Relaxed structures from a DFT study of a Si dangling bond (backed by one Ge, one O and one Si) near the interface of HfO2/SiO2 on Si0.75Ge0.25(001) strained to Si

They can include metastable forms and reference structures, such as a clean host or a free molecule. Learned potentials proposed many of the starting structures, and made any amorphous part.

A reaction's end (FGe22H5Hf33O131Si100), relaxed in r2SCAN:
292
Lattice="10.8885 0 0 0 10.8885 0 1.0626 -0.3853 38.1647" pbc="T T T"
O 2.851 2.763 0.087
O 8.32 8.133 0.133
Si 4.056 3.862 0.221
Si 9.484 9.27 0.198
Si 1.601 1.747 0.328
Si 2.008 7.058 0.292
Si 4.081 9.389 0.279
Si 7.212 6.979 0.401
Si 7.511 1.801 0.486
Si 9.153 3.571 0.485
Ge 2.837 0.056 1.541
Si 0.254 8.139 1.497
Si 8.526 0.051 1.634
Si 5.687 2.775 1.607
Si 3.081 5.507 1.636
Ge 5.598 8.181 1.63
Ge 8.313 5.388 1.732
Ge 0.076 2.754 1.765
Si 4.306 1.374 2.935
Ge 1.569 4.21 2.993
Si 9.82 6.789 2.958
Si 1.531 9.52 2.969
Ge 7.031 9.614 2.967
Si 6.927 4.09 3.134
Si 4.346 6.805 3.109
Si 9.777 1.292 3.174
Ge 8.414 8.16 4.344
Si 5.625 0.041 4.37
Ge 2.944 2.736 4.353
Si 8.357 2.712 4.426
Si 0.214 5.507 4.43
Si 2.923 8.199 4.368
Si 0.27 -0.046 4.468
Si 5.662 5.473 4.513
Si 1.602 1.367 5.8
Si 6.988 1.366 5.751
Si 4.27 4.104 5.782
Si 9.748 4.096 5.776
Si 7.054 6.831 5.82
Si 1.578 6.85 5.752
Si 4.299 9.548 5.765
Si 9.753 9.518 5.772
Ge 8.368 0.001 7.135
Ge 5.624 2.716 7.141
Si 2.98 0.042 7.162
Si 0.224 2.732 7.156
Ge 2.918 5.48 7.16
Si 8.424 5.473 7.166
Ge 11.082 8.145 7.165
Si 5.67 8.195 7.163
Si 9.751 1.37 8.521
Si 1.558 4.102 8.549
Ge 7.014 4.119 8.533
Si 4.33 6.819 8.541
Ge 1.584 9.563 8.534
Si 4.308 1.37 8.584
Si 9.737 6.798 8.597
Si 7.022 9.535 8.562
Si 5.703 0.028 9.935
Si 11.053 -0.002 9.901
Ge 8.37 2.698 9.943
Si 2.966 2.79 9.902
Si 11.108 5.446 9.948
Si 5.648 5.466 9.937
Si 8.375 8.182 9.943
Ge 2.977 8.176 9.952
Si 1.573 1.383 11.126
Si 9.713 4.109 11.28
Si 1.577 6.805 11.323
Si 6.995 6.825 11.285
Si 9.712 9.546 11.348
Si 4.387 9.56 11.29
Si 7.015 1.345 11.397
Si 4.333 4.112 11.356
Ge 2.973 0.1 12.519
Ge 11.069 2.644 12.527
Si 2.998 5.532 12.694
Ge 8.337 5.464 12.691
Si 11.109 8.181 12.676
Si 8.352 -0.023 12.797
Si 5.682 2.732 12.773
Ge 5.694 8.185 12.751
Ge 1.593 4.046 13.853
Si 1.655 9.586 13.887
Si 4.303 1.331 14.087
Si 9.787 1.319 14.063
Si 9.738 6.858 14.061
Si 7.003 4.101 14.186
Si 4.248 6.904 14.19
Ge 7.053 9.518 14.348
Si 2.653 2.5 15.239
Si 10.939 5.207 15.152
Si 0.558 0.174 15.301
Si 8.75 2.971 15.331
Si 3.267 8.758 15.365
Si 5.067 10.403 15.396
Si 5.849 5.763 15.463
Si 8.269 7.834 15.635
O 1.581 1.373 15.743
O 9.869 4.119 15.783
O 7.075 6.756 15.9
F 0.951 5.927 16.27
O 3.06 3.314 16.579
O 8.246 2.184 16.671
O 11.206 10.248 16.713
H 5.302 -0.069 16.816
O 5.109 5.441 16.881
O 2.522 8.671 16.866
O 8.927 8.085 17.12
Si 1.285 9.372 17.693
O 6.484 3.545 17.943
Si 2.6 3.376 18.131
Si 7.878 2.736 18.152
O 10.043 5.918 18.169
O 1.078 3.96 18.27
Si 5.331 4.635 18.261
Si 9.803 7.503 18.371
O 11.237 8.259 18.395
O 2.71 1.887 18.732
O 9.231 3.499 18.651
O 3.844 4.209 18.788
Si 10.516 4.505 18.829
H 5.027 9.153 18.781
O 1.987 10.258 18.857
O 7.453 1.563 19.147
H 3.926 8.178 19.322
O 5.989 5.51 19.446
O 4.839 8.468 19.437
Si 2.089 0.764 19.699
O 9.01 7.753 19.786
O 0.595 1.298 20.057
O 6.708 10.137 20.134
Si 7.558 0.594 20.429
O 10.722 4.751 20.4
O 9.155 0.305 20.589
O 2.955 0.558 21.037
Si 6.363 5.16 20.983
Si 10.417 1.057 21.226
O 7.81 4.52 21.279
Si 9.149 7.998 21.389
Hf 5.909 8.792 21.359
O 5.249 4.126 21.59
O 6.309 6.636 21.673
O 7.097 1.25 21.821
O 3.234 5.749 21.835
O 10.305 8.966 21.789
Hf 9.705 4.475 22.01
O 10.05 2.431 22.079
O 9.289 6.584 22.236
O 4.128 8.217 22.175
O 7.775 8.546 22.154
O 2.815 3.127 22.324
O 1.525 7.69 22.31
Si 3.86 4.342 22.356
O 11.066 0.287 22.496
Si 2.974 7.154 22.582
O 5.354 10.282 22.696
Hf 3.131 1.012 22.966
O 11.283 4.827 23.318
Hf 0.664 9.227 23.299
Hf 7.535 6.632 23.478
O 2.551 9.947 23.464
Hf 6.55 0.832 23.678
O 4.88 1.952 23.738
O 1.581 1.806 23.922
O 3.819 4.572 24.014
O 6.451 4.989 23.983
Hf 10.422 1.53 24.128
O 8.842 4.851 24.106
O 8.399 1.966 24.175
O 3.297 7.154 24.245
O 5.853 7.577 24.25
Hf 1.823 3.819 24.349
Hf 4.437 9.161 24.256
O 11.436 7.813 24.827
Hf 10.4 6.023 24.902
O 8.693 7.433 24.945
O 10.611 10.583 24.89
O 6.208 10.121 25.025
O 3.702 0.332 25.21
Hf 7.489 3.587 25.17
Hf 5.018 5.891 25.163
O 10.975 3.064 25.426
O 6.558 1.646 25.694
O 1.345 5.463 25.652
Hf 4.521 2.182 25.879
O 2.698 3.002 26.074
O 5.572 3.987 26.097
Hf 2.136 7.299 26.176
O 3.69 8.76 26.171
O 6.678 6.244 26.503
O 3.737 6 26.685
O 8.581 9.748 26.678
O 9.751 5.975 26.773
Hf 6.797 -0.263 26.896
Hf 8.27 7.565 26.942
Hf 10.5 10.398 26.948
O 1.434 0.756 27.002
O 1.258 9.1 27.029
Hf 3.002 10.454 27.05
O 7.975 3.73 27.067
O 9.906 1.431 27.189
Hf 0.922 2.697 27.322
O 4.672 0.868 27.509
O 6.466 8.801 27.71
Hf 6.491 4.89 28.062
O 1.93 6.889 28.244
O 9.952 7.924 28.179
O 7.246 1.106 28.34
O 10.367 3.891 28.363
Hf 8.856 2.469 28.532
O 2.217 3.777 28.489
O 4.884 3.645 28.623
Hf 3.361 5.455 28.662
O 8.001 6.148 28.723
Hf 9.932 5.834 28.911
O 5.207 6.368 29.018
O 2.754 9.702 29.017
O 10.598 10.315 29.033
Hf 0.813 8.491 29.134
Hf 5.579 1.85 29.361
O 0.909 1.845 29.508
Hf 5.748 8.311 29.545
O 7.281 3.439 29.564
O 5.389 10.466 29.823
O 3.71 1.484 30.057
O 11.045 6.918 30.276
O 9.258 1.854 30.431
Hf 2.342 2.947 30.362
O 7.367 8.195 30.522
O 2.889 5.09 30.551
Hf 10.882 0.469 30.741
Hf 3.581 10.339 30.673
O 9.52 4.64 30.899
O 4.382 8.447 31.044
O 0.909 9.341 31.043
O 5.836 2.476 31.398
Hf 7.912 3.217 31.55
O 1.931 0.835 31.763
O 1.038 3.663 31.816
Si 10.56 4.48 32.115
Si 7.695 8.386 32.092
O 3.487 3.356 32.235
O 7.058 4.904 32.229
Hf 11.148 7.845 32.293
O 9.867 0.07 32.436
O 2.375 7.188 32.42
O 9.155 7.824 32.362
O 7.445 9.932 32.474
Hf 2.496 5.159 32.619
Si 4.818 2.575 32.672
O 7.793 1.685 32.794
O 11.216 5.79 32.782
O 6.483 7.568 32.905
O 3.195 9.814 32.859
Si 8.394 0.224 33.081
Si 2.734 0.453 33.148
O 4.248 1.094 33.051
O 4.709 5.92 33.099
Hf 4.038 7.929 33.111
O 9.741 3.563 33.217
Si 6.359 5.916 33.241
O 5.431 3.297 34.003
O 11.188 8.699 34.087
O 1.913 0.761 34.469
O 2.422 5.167 34.584
O 8.253 0.041 34.706
O 7.174 5.821 34.655
Si 9.965 3.414 34.875
O 3.403 7.585 34.974
O 11.494 2.866 35.215
O 8.776 2.486 35.422
O 9.626 4.893 35.419
O 9.249 7.451 35.398
O 3.477 2.526 35.487
Si 5.104 2.778 35.529
Si 10.749 8.118 35.517
Si 1.944 1.945 35.584
Si 8.478 6.041 35.609
Si 2.427 6.423 35.598
Si 7.794 1.217 35.713
O 6.181 1.544 35.671
O 11.809 6.955 35.888
O 5.442 3.776 36.779
O 10.81 9.197 36.766
O 1.853 1.258 37.051
O 2.842 5.852 37.07
O 7.866 5.969 37.115
O 8.117 0.752 37.219
H 5.798 9.578 37.239
H 10.719 3.627 37.336
O 4.029 7.906 37.97

A reaction's end (FGe22H5Hf33O131Si100), relaxed in r2SCAN:
292
Lattice="10.8885 0 0 0 10.8885 0 1.0626 -0.3853 38.1647" pbc="T T T"
O 2.843 2.749 0.087
O 8.31 8.121 0.137
Si 4.048 3.847 0.232
Si 9.475 9.256 0.21
Si 1.591 1.736 0.33
Si 1.996 7.044 0.296
Si 4.068 9.377 0.3
Si 7.202 6.967 0.409
Si 7.5 1.788 0.492
Si 9.139 3.557 0.499
Si 0.241 8.12 1.511
Ge 2.819 0.043 1.557
Si 8.508 0.034 1.644
Si 5.673 2.755 1.62
Si 3.063 5.489 1.646
Ge 5.585 8.162 1.645
Ge 8.295 5.374 1.746
Ge 0.065 2.736 1.775
Si 4.289 1.358 2.955
Ge 1.555 4.192 3.011
Si 9.803 6.772 2.976
Si 1.514 9.503 2.986
Ge 7.017 9.596 2.985
Si 6.911 4.071 3.149
Si 4.329 6.786 3.123
Si 9.761 1.274 3.186
Si 5.607 0.021 4.391
Ge 2.927 2.718 4.378
Si 8.341 2.691 4.443
Si 0.195 5.487 4.45
Ge 8.397 8.14 4.367
Si 2.905 8.178 4.387
Si 5.642 5.45 4.53
Si 0.249 10.822 4.487
Si 1.58 1.346 5.824
Si 6.973 1.343 5.774
Si 4.255 4.083 5.811
Si 9.728 4.074 5.798
Si 1.559 6.832 5.776
Si 7.033 6.808 5.842
Si 4.279 9.526 5.788
Si 9.734 9.498 5.797
Si 2.958 0.019 7.187
Ge 8.347 -0.024 7.165
Si 0.2 2.711 7.184
Ge 5.612 2.693 7.17
Si 8.401 5.448 7.191
Ge 2.896 5.458 7.186
Ge 11.062 8.126 7.195
Si 5.646 8.169 7.189
Si 4.291 1.343 8.608
Si 9.725 1.349 8.553
Si 1.538 4.078 8.579
Ge 6.997 4.096 8.572
Si 4.302 6.797 8.574
Si 9.716 6.77 8.622
Ge 1.561 9.546 8.57
Si 6.999 9.502 8.592
Si 11.029 -0.013 9.939
Si 2.949 2.763 9.927
Si 5.678 -0.005 9.964
Ge 8.352 2.673 9.99
Si 5.614 5.437 9.97
Si 11.086 5.422 9.98
Si 8.349 8.143 9.975
Ge 2.947 8.152 9.991
Si 1.561 1.368 11.168
Si 9.713 4.076 11.328
Si 6.966 6.782 11.322
Si 4.357 9.536 11.33
Si 6.978 1.316 11.429
Si 4.299 4.082 11.397
Si 1.543 6.783 11.368
Si 9.685 9.519 11.368
Ge 2.944 0.078 12.569
Ge 11.1 2.645 12.598
Ge 8.303 5.403 12.724
Si 2.96 5.501 12.742
Si 11.077 8.17 12.717
Si 8.326 -0.052 12.812
Si 5.629 2.683 12.817
Ge 5.659 8.149 12.78
Si 1.64 9.563 13.944
Ge 1.589 4.053 13.992
Si 9.804 1.26 14.059
Si 9.676 6.844 14.067
Si 4.236 1.312 14.167
Si 6.982 4.009 14.224
Si 4.215 6.865 14.226
Ge 6.997 9.512 14.355
Si 10.866 5.226 15.205
Si 8.767 2.873 15.35
Si 0.546 0.145 15.378
Si 2.63 2.503 15.408
Si 3.239 8.712 15.421
Si 5.027 10.377 15.449
Si 5.821 5.689 15.458
Si 8.184 7.824 15.618
O 9.788 4.111 15.762
O 1.498 1.399 15.86
O 7.01 6.728 15.884
F 0.748 6.031 16.359
O 8.57 1.979 16.736
O 3.067 3.275 16.763
O 11.181 10.199 16.778
H 5.302 -0.098 16.856
O 5.153 5.275 16.899
O 2.458 8.602 16.892
O 8.8 8.111 17.116
H 11.336 2.984 17.632
O 7.199 3.863 17.615
Si 1.216 9.244 17.741
O 0.609 3.882 17.939
Si 8.059 2.606 18.14
Si 5.797 4.45 18.123
O 9.656 5.856 18.215
O 11.129 8.099 18.347
Si 3.326 3.061 18.352
Si 9.636 7.476 18.358
O 4.929 3.161 18.523
O 2.833 1.567 18.681
Si 10.291 4.498 18.837
O 9.252 3.256 19.015
O 1.84 10.071 18.989
O 7.26 1.559 19.058
O 2.868 4.2 19.402
O 6.089 5.393 19.398
H 1.942 4.387 19.572
Si 2.083 0.607 19.727
O 8.902 7.813 19.79
O 0.631 1.292 20.04
O 6.661 10.105 20.133
O 10.818 4.851 20.32
Si 7.479 0.616 20.365
O 9.103 0.417 20.474
Si 6.412 5.167 20.963
O 2.92 0.489 21.097
Si 10.387 1.106 21.161
O 7.863 4.573 21.332
Si 9.175 8.046 21.371
Hf 5.989 8.822 21.454
O 5.285 4.175 21.602
O 6.367 6.679 21.59
O 10.357 9.007 21.687
O 7.053 1.25 21.779
O 3.235 5.779 21.826
O 10.076 2.493 22.021
Hf 9.791 4.53 21.958
O 4.138 8.256 22.045
O 9.345 6.634 22.214
O 7.839 8.598 22.223
O 2.858 3.142 22.346
Si 3.879 4.383 22.332
O 1.535 7.726 22.292
O 10.966 0.313 22.463
Si 2.997 7.208 22.523
O 5.381 10.3 22.724
Hf 3.158 1.037 22.982
O 11.328 4.86 23.285
Hf 0.67 9.261 23.259
Hf 7.587 6.637 23.443
O 2.557 9.961 23.475
Hf 6.581 0.865 23.677
O 4.92 1.983 23.747
O 1.577 1.816 23.883
O 3.843 4.624 23.995
O 6.484 5.023 23.967
Hf 10.427 1.56 24.09
O 8.406 1.997 24.125
O 8.887 4.873 24.073
O 3.334 7.228 24.198
O 5.878 7.617 24.161
Hf 1.857 3.836 24.326
Hf 4.439 9.198 24.267
O 11.449 7.847 24.797
Hf 10.43 6.047 24.885
O 8.709 7.442 24.924
O 10.629 10.622 24.87
O 6.218 10.156 25.035
Hf 7.519 3.621 25.144
Hf 5.044 5.937 25.125
O 3.718 0.362 25.194
O 10.998 3.1 25.398
O 1.381 5.497 25.62
O 6.599 1.68 25.693
Hf 4.561 2.216 25.881
O 2.726 3.019 26.042
O 5.6 4.026 26.068
Hf 2.156 7.334 26.147
O 3.722 8.789 26.176
O 6.69 6.288 26.476
O 3.761 6.038 26.649
O 8.607 9.771 26.66
O 9.785 6.005 26.755
Hf 6.823 -0.24 26.899
Hf 8.293 7.59 26.926
Hf 10.524 10.434 26.926
O 1.456 0.789 26.987
O 7.999 3.766 27.043
O 1.278 9.13 27.008
Hf 3.02 10.485 27.046
O 9.924 1.466 27.171
Hf 0.935 2.727 27.297
O 4.7 0.884 27.495
O 6.499 8.824 27.707
Hf 6.507 4.918 28.029
O 1.948 6.918 28.214
O 9.969 7.946 28.172
O 7.27 1.134 28.337
O 10.388 3.922 28.348
Hf 8.874 2.502 28.52
O 2.24 3.798 28.459
O 4.907 3.656 28.579
Hf 3.372 5.483 28.631
O 8.018 6.175 28.693
Hf 9.949 5.862 28.901
O 5.22 6.387 28.993
O 2.767 9.733 29.008
O 10.619 10.343 29.011
Hf 0.828 8.517 29.121
Hf 5.601 1.879 29.352
O 0.923 1.874 29.49
O 7.296 3.472 29.548
Hf 5.764 8.327 29.534
O 5.41 10.487 29.809
O 3.728 1.511 30.038
Hf 2.357 2.974 30.341
O 11.069 6.94 30.261
O 9.276 1.884 30.415
O 2.908 5.114 30.521
O 7.376 8.199 30.518
Hf 10.897 0.495 30.725
Hf 3.605 10.365 30.664
O 9.534 4.667 30.888
O 4.399 8.471 31.033
O 0.912 9.364 31.03
O 5.849 2.506 31.386
Hf 7.927 3.244 31.539
O 1.944 0.858 31.745
O 1.054 3.692 31.795
Si 10.574 4.504 32.105
Si 7.707 8.404 32.086
O 3.501 3.382 32.215
O 7.071 4.927 32.223
Hf 11.16 7.871 32.29
O 9.88 0.094 32.418
O 2.389 7.214 32.406
O 9.168 7.843 32.35
O 7.46 9.953 32.454
Hf 2.511 5.185 32.601
Si 4.829 2.601 32.662
O 7.806 1.706 32.774
O 11.231 5.815 32.769
O 3.206 9.837 32.845
O 6.497 7.591 32.906
O 4.257 1.117 33.029
Si 8.407 0.245 33.065
Si 2.743 0.476 33.134
O 4.72 5.943 33.083
Hf 4.049 7.952 33.108
O 9.758 3.583 33.205
Si 6.37 5.937 33.236
O 5.433 3.316 34.001
O 11.188 8.714 34.088
O 1.919 0.778 34.453
O 2.438 5.182 34.564
O 8.263 0.058 34.689
O 7.176 5.833 34.653
Si 9.975 3.426 34.868
O 3.412 7.595 34.965
O 11.502 2.878 35.211
O 8.784 2.496 35.407
O 9.631 4.904 35.412
O 9.251 7.457 35.397
O 3.482 2.531 35.481
Si 5.109 2.785 35.527
Si 10.752 8.123 35.518
Si 1.95 1.952 35.582
Si 8.48 6.048 35.612
Si 2.436 6.43 35.59
Si 7.803 1.228 35.704
O 6.19 1.553 35.653
O 11.816 6.958 35.87
O 5.442 3.768 36.79
O 10.811 9.188 36.778
O 1.853 1.257 37.043
O 2.842 5.853 37.06
O 7.867 5.965 37.114
O 8.121 0.76 37.208
H 10.699 3.609 37.346
H 5.788 9.569 37.262
O 4.017 7.896 37.983

A reaction's end (FGe22H5Hf33O131Si100), relaxed in r2SCAN:
292
Lattice="10.8885 0 0 0 10.8885 0 1.0626 -0.3853 38.1647" pbc="T T T"
O 2.842 2.773 0.077
O 8.31 8.143 0.123
Si 4.049 3.869 0.22
Si 9.476 9.277 0.197
Si 1.595 1.755 0.326
Si 1.999 7.064 0.292
Si 4.069 9.396 0.275
Si 7.205 6.987 0.397
Si 7.503 1.808 0.485
Si 9.143 3.578 0.481
Ge 2.827 0.063 1.537
Si 0.244 8.146 1.495
Si 8.516 0.058 1.632
Si 5.677 2.781 1.604
Si 3.071 5.513 1.635
Ge 5.588 8.188 1.624
Ge 8.303 5.396 1.728
Ge 0.067 2.761 1.76
Si 4.293 1.383 2.932
Ge 1.557 4.218 2.991
Si 9.807 6.798 2.955
Si 1.519 9.529 2.965
Ge 7.019 9.621 2.963
Si 6.915 4.099 3.129
Si 4.335 6.815 3.105
Si 9.766 1.301 3.171
Ge 8.401 8.167 4.341
Si 5.612 0.049 4.366
Ge 2.931 2.743 4.351
Si 8.345 2.722 4.422
Si 0.2 5.515 4.426
Si 2.91 8.208 4.363
Si 0.258 -0.038 4.465
Si 5.65 5.481 4.509
Si 6.973 1.375 5.746
Si 1.563 6.861 5.746
Si 1.588 1.375 5.798
Si 4.256 4.113 5.778
Si 9.733 4.106 5.772
Si 7.04 6.839 5.818
Si 9.739 9.527 5.768
Si 4.284 9.557 5.761
Ge 8.352 0.01 7.128
Ge 5.609 2.724 7.137
Si 2.966 0.05 7.16
Si 0.208 2.742 7.15
Ge 2.901 5.489 7.152
Si 8.409 5.481 7.164
Si 5.654 8.204 7.158
Ge 11.067 8.154 7.162
Si 9.733 1.38 8.513
Si 1.542 4.112 8.542
Ge 6.997 4.127 8.531
Si 4.31 6.828 8.533
Ge 1.569 9.571 8.533
Si 4.292 1.378 8.582
Si 9.721 6.808 8.594
Si 7.004 9.546 8.555
Si 5.686 0.035 9.933
Si 11.034 0.01 9.892
Ge 8.354 2.704 9.939
Si 2.948 2.802 9.896
Si 5.623 5.475 9.928
Si 11.094 5.455 9.943
Si 8.356 8.195 9.936
Ge 2.96 8.18 9.951
Si 1.551 1.397 11.117
Si 9.698 4.117 11.273
Si 1.561 6.81 11.324
Si 6.968 6.84 11.269
Si 4.367 9.568 11.289
Si 9.693 9.563 11.339
Si 6.997 1.352 11.395
Si 4.31 4.124 11.353
Ge 2.947 0.113 12.508
Ge 11.053 2.655 12.528
Si 2.975 5.532 12.705
Ge 8.31 5.476 12.663
Ge 5.676 8.192 12.749
Si 11.088 8.195 12.66
Si 8.335 -0.011 12.8
Si 5.659 2.74 12.765
Ge 1.564 4.051 13.873
Si 1.633 9.596 13.874
Si 9.709 6.864 14.023
Si 4.283 1.334 14.076
Si 9.77 1.336 14.068
Si 6.988 4.113 14.163
Si 4.23 6.913 14.193
Ge 7.035 9.528 14.349
Si 2.631 2.491 15.239
Si 10.922 5.258 15.153
Si 0.533 0.172 15.303
Si 8.739 3.007 15.324
Si 3.248 8.775 15.351
Si 5.049 10.417 15.395
Si 5.843 5.766 15.453
Si 8.26 7.833 15.62
O 1.568 1.36 15.762
O 9.844 4.158 15.789
O 7.066 6.758 15.901
O 0.888 6.177 16.212
O 3.052 3.306 16.584
O 8.217 2.223 16.663
O 11.153 10.234 16.707
H 5.284 -0.037 16.803
O 2.481 8.705 16.829
O 5.122 5.403 16.873
H 1.453 5.748 16.862
O 8.935 8.063 17.11
Si 1.264 9.377 17.676
Si 2.617 3.373 18.139
O 6.52 3.573 18.056
Si 7.892 2.721 18.168
O 1.108 4.037 18.238
O 10.018 5.903 18.242
Si 5.34 4.657 18.281
Si 9.787 7.497 18.373
O 11.235 8.251 18.431
O 9.271 3.442 18.676
O 2.669 1.901 18.763
O 3.864 4.19 18.798
Si 10.523 4.484 18.85
O 1.919 10.281 18.847
O 7.466 1.497 19.11
O 5.956 5.583 19.458
F 2.752 7.315 19.542
H 1.852 7.544 19.622
Si 2.046 0.759 19.704
O 8.988 7.768 19.789
O 11.44 1.298 20.072
O 6.659 10.078 20.132
Si 7.526 0.551 20.408
O 10.768 4.703 20.42
O 9.119 0.253 20.612
O 2.911 0.555 21.047
Si 6.389 5.182 20.97
Si 10.376 1.032 21.233
O 7.836 4.523 21.231
Si 9.181 7.994 21.389
Hf 5.991 8.792 21.449
O 5.292 4.144 21.601
O 6.382 6.653 21.679
O 10.37 8.937 21.742
O 7.061 1.222 21.795
O 3.258 5.728 21.86
Hf 9.712 4.456 22.008
O 10.017 2.411 22.084
O 4.164 8.22 22.109
O 9.304 6.577 22.231
O 7.843 8.579 22.213
O 2.856 3.121 22.334
O 1.556 7.688 22.296
Si 3.901 4.337 22.371
O 11.03 0.268 22.507
Si 3.015 7.163 22.537
O 5.401 10.263 22.724
Hf 3.138 1.02 22.959
O 11.292 4.812 23.315
Hf 0.689 9.219 23.288
Hf 7.574 6.627 23.501
O 2.574 9.94 23.454
Hf 6.576 0.839 23.685
O 4.901 1.943 23.738
O 1.58 1.803 23.899
O 3.849 4.56 24.032
O 6.47 4.993 23.985
Hf 10.428 1.522 24.135
O 8.858 4.852 24.11
O 8.403 1.964 24.171
O 3.334 7.177 24.218
O 5.88 7.593 24.227
Hf 1.84 3.817 24.341
Hf 4.441 9.168 24.27
O 11.461 7.808 24.815
Hf 10.426 6.017 24.905
O 10.632 10.578 24.898
O 8.729 7.438 24.952
O 6.213 10.136 25.043
O 3.705 0.332 25.209
Hf 7.499 3.59 25.178
Hf 5.036 5.902 25.155
O 10.992 3.065 25.423
O 1.376 5.463 25.64
O 6.574 1.658 25.702
Hf 4.536 2.186 25.874
O 2.709 2.993 26.066
O 5.588 3.994 26.101
Hf 2.156 7.303 26.17
O 3.71 8.762 26.179
O 6.699 6.251 26.491
O 3.758 6.009 26.676
O 8.593 9.753 26.681
O 9.781 5.976 26.776
Hf 6.808 -0.261 26.91
Hf 8.291 7.571 26.948
O 1.445 0.758 27.006
O 1.274 9.101 27.025
Hf 10.513 10.398 26.952
O 7.995 3.739 27.068
Hf 3.013 10.46 27.053
O 9.915 1.433 27.184
Hf 0.934 2.698 27.32
O 4.684 0.874 27.505
O 6.484 8.8 27.712
Hf 6.506 4.897 28.059
O 1.944 6.891 28.234
O 9.969 7.932 28.178
O 7.258 1.114 28.346
O 10.383 3.894 28.364
Hf 8.871 2.473 28.535
O 2.234 3.777 28.481
O 4.898 3.653 28.621
Hf 3.375 5.456 28.657
O 8.018 6.156 28.715
Hf 9.949 5.835 28.913
O 5.221 6.371 29.012
O 2.766 9.706 29.018
O 10.614 10.318 29.034
Hf 0.831 8.494 29.134
Hf 5.591 1.86 29.361
O 0.919 1.85 29.505
Hf 5.758 8.314 29.546
O 7.295 3.449 29.561
O 5.401 10.469 29.817
O 3.721 1.49 30.052
O 11.063 6.921 30.272
O 9.272 1.861 30.431
Hf 2.351 2.953 30.359
O 2.897 5.096 30.542
O 7.377 8.195 30.52
Hf 10.894 0.473 30.743
Hf 3.595 10.345 30.674
O 9.532 4.649 30.892
O 4.392 8.453 31.042
O 0.92 9.345 31.043
O 5.845 2.485 31.394
Hf 7.923 3.225 31.551
O 1.941 0.841 31.758
O 1.047 3.669 31.812
Si 10.569 4.487 32.112
Si 7.704 8.389 32.09
O 3.495 3.362 32.228
O 7.064 4.911 32.221
Hf 11.158 7.852 32.296
O 9.875 0.074 32.434
O 2.384 7.195 32.417
O 9.165 7.826 32.356
O 7.455 9.935 32.468
Hf 2.506 5.166 32.617
Si 4.826 2.583 32.669
O 7.8 1.688 32.786
O 11.226 5.796 32.779
O 6.491 7.573 32.902
O 3.204 9.82 32.855
O 4.256 1.1 33.042
Si 8.401 0.228 33.078
Si 2.743 0.459 33.146
O 4.715 5.926 33.093
Hf 4.046 7.934 33.114
O 9.743 3.57 33.209
Si 6.365 5.921 33.237
O 5.436 3.305 34
O 11.191 8.709 34.085
O 1.917 0.766 34.462
O 2.429 5.173 34.579
O 7.178 5.823 34.649
O 8.255 0.046 34.702
Si 9.967 3.419 34.871
O 3.408 7.588 34.971
O 11.496 2.871 35.203
O 8.776 2.491 35.411
O 9.628 4.899 35.411
O 9.251 7.456 35.389
O 3.478 2.531 35.476
Si 5.105 2.784 35.527
Si 10.749 8.125 35.516
Si 1.946 1.951 35.58
Si 8.48 6.047 35.607
Si 2.429 6.427 35.598
Si 7.794 1.223 35.709
O 6.182 1.549 35.662
O 11.811 6.96 35.877
O 5.441 3.782 36.776
O 10.809 9.202 36.763
O 1.85 1.264 37.044
O 2.838 5.856 37.067
O 7.865 5.975 37.108
O 8.116 0.76 37.213
H 5.782 9.585 37.232
H 10.705 3.63 37.329
O 4.016 7.913 37.964
